Relaxed structures from a DFT study of SiBr2CH3 adsorbed on Si-terminated C49-TiSi2(021) (axes a < c < b)

They can include metastable forms and reference structures, such as a clean host or a free molecule. Learned potentials proposed many of the starting structures, and made any amorphous part.

A slab (Br2CH3Si61Ti30), relaxed in rev-vdW-DF2 with the first 50 atoms held:
97
Lattice="11.7086 0 0 -1.6479 11.592 0 0 0 25" pbc="T T F"
Si 1.822 2.099 6
Si 10.859 4.418 6
Si 8.188 6.736 6
Si 5.517 9.055 6
Si 2.845 11.373 6
Si 8.806 2.053 6.371
Si 6.135 4.371 6.371
Si 3.464 6.689 6.371
Si 0.793 9.008 6.371
Si 9.83 11.326 6.371
Ti 7.108 0.096 7.026
Ti 4.437 2.414 7.026
Ti 1.766 4.732 7.026
Ti -0.906 7.051 7.026
Ti 8.132 9.369 7.026
Ti 11.299 2.226 7.299
Ti 8.627 4.544 7.299
Ti 5.956 6.863 7.299
Ti 3.285 9.181 7.299
Ti 0.614 11.499 7.299
Si 9.6 0.269 7.954
Si 6.929 2.587 7.954
Si 4.258 4.906 7.954
Si 1.586 7.224 7.954
Si -1.085 9.543 7.954
Si 4.876 0.222 8.325
Si 2.205 2.541 8.325
Si -0.466 4.859 8.325
Si 8.571 7.177 8.325
Si 5.9 9.496 8.325
Si 0.732 0.844 9.162
Si 9.77 3.162 9.162
Si 7.098 5.481 9.162
Si 4.427 7.799 9.162
Si 1.756 10.117 9.162
Si 7.717 0.797 9.533
Si 5.045 3.115 9.533
Si 2.374 5.434 9.533
Si -0.297 7.752 9.533
Si 8.74 10.07 9.533
Ti 3.347 1.158 10.188
Ti 0.676 3.477 10.188
Ti 9.713 5.795 10.188
Ti 7.042 8.114 10.188
Ti 4.371 10.432 10.188
Ti 10.209 0.97 10.46
Ti 7.538 3.289 10.46
Ti 4.866 5.607 10.46
Ti 2.195 7.926 10.46
Ti -0.476 10.244 10.46
Si 5.844 1.338 11.136
Si 3.173 3.657 11.132
Si 0.503 5.974 11.133
Si 9.542 8.293 11.134
Si 6.866 10.611 11.148
Si 1.15 1.327 11.512
Si 10.188 3.644 11.512
Si 7.512 5.951 11.508
Si 4.817 8.248 11.488
Si 2.166 10.594 11.511
Si 8.715 1.953 12.316
Si 6.043 4.251 12.324
Si 3.36 6.57 12.318
Si 0.689 8.9 12.325
Si 9.744 11.221 12.316
Si 3.919 1.835 12.8
Si 1.259 4.148 12.806
Si 10.299 6.457 12.807
Si 7.638 8.776 12.845
Si 4.943 11.115 12.856
Ti 11.259 2.181 13.332
Ti 8.582 4.488 13.333
Ti 5.91 6.786 13.31
Ti 3.219 9.123 13.315
Ti 0.566 11.448 13.333
Ti 6.459 2.042 13.618
Ti 3.792 4.375 13.617
Ti 1.125 6.688 13.618
Ti 10.15 9.002 13.615
Ti 7.508 11.348 13.572
Si 5.733 9.296 14.286
Si 4.747 0.137 14.351
Si 2.123 2.458 14.365
Si -0.536 4.761 14.365
Si 8.498 7.045 14.353
Si 8.894 2.148 14.63
Si 6.217 4.467 14.64
Si 3.56 6.8 14.641
Si 0.876 9.101 14.641
Si 9.915 11.429 14.63
Si 5.985 9.472 16.636
H 8.111 8.291 17.109
H 8.337 10.064 17.099
C 7.668 9.25 17.415
Br 5.15 11.406 17.43
Br 4.67 7.831 17.517
H 7.561 9.273 18.509

A slab (Br2CH3Si61Ti30), relaxed in rev-vdW-DF2 with the first 50 atoms held:
97
Lattice="11.7086 0 0 -1.6479 11.592 0 0 0 25" pbc="T T F"
Si 1.822 2.099 6
Si 10.859 4.418 6
Si 8.188 6.736 6
Si 5.517 9.055 6
Si 2.845 11.373 6
Si 8.806 2.053 6.371
Si 6.135 4.371 6.371
Si 3.464 6.689 6.371
Si 0.793 9.008 6.371
Si 9.83 11.326 6.371
Ti 7.108 0.096 7.026
Ti 4.437 2.414 7.026
Ti 1.766 4.732 7.026
Ti -0.906 7.051 7.026
Ti 8.132 9.369 7.026
Ti 11.299 2.226 7.299
Ti 8.627 4.544 7.299
Ti 5.956 6.863 7.299
Ti 3.285 9.181 7.299
Ti 0.614 11.499 7.299
Si 9.6 0.269 7.954
Si 6.929 2.587 7.954
Si 4.258 4.906 7.954
Si 1.586 7.224 7.954
Si -1.085 9.543 7.954
Si 4.876 0.222 8.325
Si 2.205 2.541 8.325
Si -0.466 4.859 8.325
Si 8.571 7.177 8.325
Si 5.9 9.496 8.325
Si 0.732 0.844 9.162
Si 9.77 3.162 9.162
Si 7.098 5.481 9.162
Si 4.427 7.799 9.162
Si 1.756 10.117 9.162
Si 7.717 0.797 9.533
Si 5.045 3.115 9.533
Si 2.374 5.434 9.533
Si -0.297 7.752 9.533
Si 8.74 10.07 9.533
Ti 3.347 1.158 10.188
Ti 0.676 3.477 10.188
Ti 9.713 5.795 10.188
Ti 7.042 8.114 10.188
Ti 4.371 10.432 10.188
Ti 10.209 0.97 10.46
Ti 7.538 3.289 10.46
Ti 4.866 5.607 10.46
Ti 2.195 7.926 10.46
Ti -0.476 10.244 10.46
Si 5.846 1.339 11.134
Si 0.502 5.979 11.132
Si 9.538 8.293 11.131
Si 6.867 10.609 11.13
Si 3.178 3.659 11.164
Si 1.116 1.286 11.483
Si 10.178 3.637 11.503
Si 7.509 5.959 11.51
Si 4.842 8.274 11.512
Si 2.17 10.59 11.506
Si 8.702 1.941 12.32
Si 6.04 4.261 12.316
Si 3.369 6.579 12.32
Si 0.698 8.888 12.318
Si 9.722 11.203 12.325
Si 10.284 6.469 12.801
Si 7.619 8.779 12.802
Si 4.958 11.094 12.796
Si 3.947 1.814 12.873
Si 1.243 4.164 12.854
Ti 11.22 2.163 13.305
Ti 8.585 4.487 13.32
Ti 5.909 6.809 13.341
Ti 3.234 9.132 13.328
Ti 0.564 11.414 13.306
Ti 6.461 2.046 13.619
Ti 3.816 4.394 13.638
Ti 1.116 6.682 13.616
Ti 10.153 9.003 13.611
Ti 7.484 11.318 13.61
Si 2.002 2.326 14.251
Si 4.833 0.083 14.372
Si -0.593 4.782 14.355
Si 8.483 7.09 14.364
Si 5.825 9.399 14.363
Si 8.893 2.144 14.634
Si 6.26 4.468 14.622
Si 3.54 6.819 14.629
Si 0.869 9.104 14.633
Si 9.925 11.434 14.637
Si 2.11 2.565 16.582
Br 3.696 4.102 17.117
H 0.231 4.063 17.16
H -0.252 2.342 17.27
Br 2.763 0.598 17.477
C 0.553 3.062 17.483
H 0.752 3.072 18.565

A slab (Br2CH3Si61Ti30), relaxed in rev-vdW-DF2 with the first 50 atoms held:
97
Lattice="11.7086 0 0 -1.6479 11.592 0 0 0 25" pbc="T T F"
Si 1.822 2.099 6
Si 10.859 4.418 6
Si 8.188 6.736 6
Si 5.517 9.055 6
Si 2.845 11.373 6
Si 8.806 2.053 6.371
Si 6.135 4.371 6.371
Si 3.464 6.689 6.371
Si 0.793 9.008 6.371
Si 9.83 11.326 6.371
Ti 7.108 0.096 7.026
Ti 4.437 2.414 7.026
Ti 1.766 4.732 7.026
Ti -0.906 7.051 7.026
Ti 8.132 9.369 7.026
Ti 11.299 2.226 7.299
Ti 8.627 4.544 7.299
Ti 5.956 6.863 7.299
Ti 3.285 9.181 7.299
Ti 0.614 11.499 7.299
Si 9.6 0.269 7.954
Si 6.929 2.587 7.954
Si 4.258 4.906 7.954
Si 1.586 7.224 7.954
Si -1.085 9.543 7.954
Si 4.876 0.222 8.325
Si 2.205 2.541 8.325
Si -0.466 4.859 8.325
Si 8.571 7.177 8.325
Si 5.9 9.496 8.325
Si 0.732 0.844 9.162
Si 9.77 3.162 9.162
Si 7.098 5.481 9.162
Si 4.427 7.799 9.162
Si 1.756 10.117 9.162
Si 7.717 0.797 9.533
Si 5.045 3.115 9.533
Si 2.374 5.434 9.533
Si -0.297 7.752 9.533
Si 8.74 10.07 9.533
Ti 3.347 1.158 10.188
Ti 0.676 3.477 10.188
Ti 9.713 5.795 10.188
Ti 7.042 8.114 10.188
Ti 4.371 10.432 10.188
Ti 10.209 0.97 10.46
Ti 7.538 3.289 10.46
Ti 4.866 5.607 10.46
Ti 2.195 7.926 10.46
Ti -0.476 10.244 10.46
Si 5.845 1.342 11.132
Si 3.172 3.656 11.131
Si 0.501 5.972 11.13
Si 9.54 8.295 11.134
Si 6.872 10.614 11.164
Si 1.143 1.322 11.51
Si 10.185 3.637 11.512
Si 7.513 5.954 11.506
Si 4.811 8.241 11.483
Si 2.165 10.593 11.503
Si 8.712 1.943 12.32
Si 6.041 4.252 12.318
Si 3.357 6.566 12.325
Si 0.689 8.896 12.32
Si 9.735 11.216 12.316
Si 3.918 1.832 12.801
Si 1.254 4.142 12.802
Si 10.301 6.457 12.796
Si 7.642 8.769 12.874
Si 4.938 11.12 12.854
Ti 11.252 2.173 13.341
Ti 8.576 4.496 13.328
Ti 5.906 6.777 13.306
Ti 3.206 9.119 13.305
Ti 0.572 11.443 13.32
Ti 6.459 2.046 13.616
Ti 3.787 4.367 13.611
Ti 1.118 6.681 13.61
Ti 10.156 9.002 13.619
Ti 7.511 11.35 13.639
Si 5.697 9.281 14.25
Si 4.75 0.146 14.356
Si 2.117 2.454 14.365
Si -0.541 4.762 14.363
Si 8.529 7.038 14.373
Si 8.883 2.183 14.628
Si 6.212 4.467 14.633
Si 3.558 6.797 14.638
Si 0.879 9.1 14.634
Si 9.957 11.423 14.621
Si 5.809 9.522 16.58
Br 7.395 11.062 17.109
H 3.939 11.03 17.168
H 3.445 9.312 17.273
Br 6.461 7.557 17.478
C 4.255 10.026 17.486
H 4.458 10.031 18.567

A slab (Br2CH3Si61Ti30), relaxed in rev-vdW-DF2 with the first 50 atoms held:
97
Lattice="11.7086 0 0 -1.6479 11.592 0 0 0 25" pbc="T T F"
Si 1.822 2.099 6
Si 10.859 4.418 6
Si 8.188 6.736 6
Si 5.517 9.055 6
Si 2.845 11.373 6
Si 8.806 2.053 6.371
Si 6.135 4.371 6.371
Si 3.464 6.689 6.371
Si 0.793 9.008 6.371
Si 9.83 11.326 6.371
Ti 7.108 0.096 7.026
Ti 4.437 2.414 7.026
Ti 1.766 4.732 7.026
Ti -0.906 7.051 7.026
Ti 8.132 9.369 7.026
Ti 11.299 2.226 7.299
Ti 8.627 4.544 7.299
Ti 5.956 6.863 7.299
Ti 3.285 9.181 7.299
Ti 0.614 11.499 7.299
Si 9.6 0.269 7.954
Si 6.929 2.587 7.954
Si 4.258 4.906 7.954
Si 1.586 7.224 7.954
Si -1.085 9.543 7.954
Si 4.876 0.222 8.325
Si 2.205 2.541 8.325
Si -0.466 4.859 8.325
Si 8.571 7.177 8.325
Si 5.9 9.496 8.325
Si 0.732 0.844 9.162
Si 9.77 3.162 9.162
Si 7.098 5.481 9.162
Si 4.427 7.799 9.162
Si 1.756 10.117 9.162
Si 7.717 0.797 9.533
Si 5.045 3.115 9.533
Si 2.374 5.434 9.533
Si -0.297 7.752 9.533
Si 8.74 10.07 9.533
Ti 3.347 1.158 10.188
Ti 0.676 3.477 10.188
Ti 9.713 5.795 10.188
Ti 7.042 8.114 10.188
Ti 4.371 10.432 10.188
Ti 10.209 0.97 10.46
Ti 7.538 3.289 10.46
Ti 4.866 5.607 10.46
Ti 2.195 7.926 10.46
Ti -0.476 10.244 10.46
Si 5.844 1.338 11.133
Si 3.174 3.656 11.133
Si 0.505 5.974 11.134
Si 9.537 8.292 11.148
Si 6.868 10.612 11.136
Si 1.151 1.325 11.512
Si 10.183 3.632 11.508
Si 7.488 5.93 11.488
Si 4.837 8.275 11.51
Si 2.174 10.6 11.512
Si 8.714 1.932 12.324
Si 6.031 4.251 12.318
Si 3.36 6.581 12.325
Si 0.706 8.903 12.317
Si 9.738 11.227 12.316
Si 3.93 1.829 12.807
Si 1.262 4.138 12.807
Si 10.309 6.458 12.844
Si 4.943 11.107 12.802
Si 7.614 8.797 12.856
Ti 11.253 2.169 13.332
Ti 8.581 4.468 13.31
Ti 5.889 6.805 13.315
Ti 3.237 9.129 13.333
Ti 0.574 11.454 13.332
Ti 6.463 2.057 13.618
Ti 3.797 4.37 13.618
Ti 1.113 6.683 13.615
Ti 10.179 9.029 13.573
Ti 7.483 11.315 13.619
Si 8.404 6.976 14.284
Si 4.793 0.139 14.365
Si 2.135 2.443 14.365
Si -0.539 4.726 14.352
Si 5.771 9.409 14.353
Si 8.888 2.149 14.64
Si 6.231 4.482 14.641
Si 3.547 6.782 14.641
Si 0.878 9.111 14.631
Si 9.918 11.422 14.63
Si 8.658 7.144 16.634
H 10.731 5.883 17.134
H -0.673 7.642 17.078
C 10.331 6.867 17.416
Br 7.883 9.104 17.426
Br 7.291 5.544 17.514
H 10.227 6.922 18.509

A slab (Br2CH3Si61Ti30), relaxed in rev-vdW-DF2 with the first 50 atoms held:
97
Lattice="11.7086 0 0 -1.6479 11.592 0 0 0 25" pbc="T T F"
Si 1.822 2.099 6
Si 10.859 4.418 6
Si 8.188 6.736 6
Si 5.517 9.055 6
Si 2.845 11.373 6
Si 8.806 2.053 6.371
Si 6.135 4.371 6.371
Si 3.464 6.689 6.371
Si 0.793 9.008 6.371
Si 9.83 11.326 6.371
Ti 7.108 0.096 7.026
Ti 4.437 2.414 7.026
Ti 1.766 4.732 7.026
Ti -0.906 7.051 7.026
Ti 8.132 9.369 7.026
Ti 11.299 2.226 7.299
Ti 8.627 4.544 7.299
Ti 5.956 6.863 7.299
Ti 3.285 9.181 7.299
Ti 0.614 11.499 7.299
Si 9.6 0.269 7.954
Si 6.929 2.587 7.954
Si 4.258 4.906 7.954
Si 1.586 7.224 7.954
Si -1.085 9.543 7.954
Si 4.876 0.222 8.325
Si 2.205 2.541 8.325
Si -0.466 4.859 8.325
Si 8.571 7.177 8.325
Si 5.9 9.496 8.325
Si 0.732 0.844 9.162
Si 9.77 3.162 9.162
Si 7.098 5.481 9.162
Si 4.427 7.799 9.162
Si 1.756 10.117 9.162
Si 7.717 0.797 9.533
Si 5.045 3.115 9.533
Si 2.374 5.434 9.533
Si -0.297 7.752 9.533
Si 8.74 10.07 9.533
Ti 3.347 1.158 10.188
Ti 0.676 3.477 10.188
Ti 9.713 5.795 10.188
Ti 7.042 8.114 10.188
Ti 4.371 10.432 10.188
Ti 10.209 0.97 10.46
Ti 7.538 3.289 10.46
Ti 4.866 5.607 10.46
Ti 2.195 7.926 10.46
Ti -0.476 10.244 10.46
Si 5.844 1.336 11.147
Si 3.173 3.659 11.134
Si 0.502 5.975 11.133
Si 9.54 8.293 11.132
Si 6.869 10.611 11.136
Si 1.139 1.319 11.508
Si 10.187 3.644 11.512
Si 7.518 5.962 11.512
Si 4.841 8.272 11.51
Si 2.145 10.566 11.488
Si 8.721 1.948 12.317
Si 6.043 4.271 12.316
Si 3.371 6.572 12.325
Si 0.689 8.888 12.318
Si 9.724 11.217 12.323
Si 3.919 1.842 12.844
Si 1.248 4.15 12.807
Si 10.295 6.466 12.807
Si 7.631 8.775 12.801
Si 4.966 11.095 12.855
Ti 11.249 2.172 13.333
Ti 8.588 4.499 13.332
Ti 5.911 6.808 13.333
Ti 3.236 9.108 13.316
Ti 0.544 11.444 13.31
Ti 6.483 2.075 13.572
Ti 3.789 4.361 13.615
Ti 1.121 6.692 13.618
Ti 10.164 9.007 13.617
Ti 7.478 11.319 13.619
Si 4.702 0.029 14.284
Si 2.085 2.449 14.354
Si -0.553 4.776 14.365
Si 8.501 7.084 14.365
Si 5.833 9.356 14.351
Si 8.888 2.152 14.631
Si 6.225 4.471 14.63
Si 3.545 6.785 14.641
Si 0.888 9.118 14.642
Si 9.914 11.42 14.639
Si 4.835 0.31 16.634
H 3.402 2.277 17.101
H 5.133 2.717 17.093
C 4.407 1.954 17.409
Br 5.207 11.313 17.433
Br 1.715 10.399 17.512
H 4.441 1.851 18.503
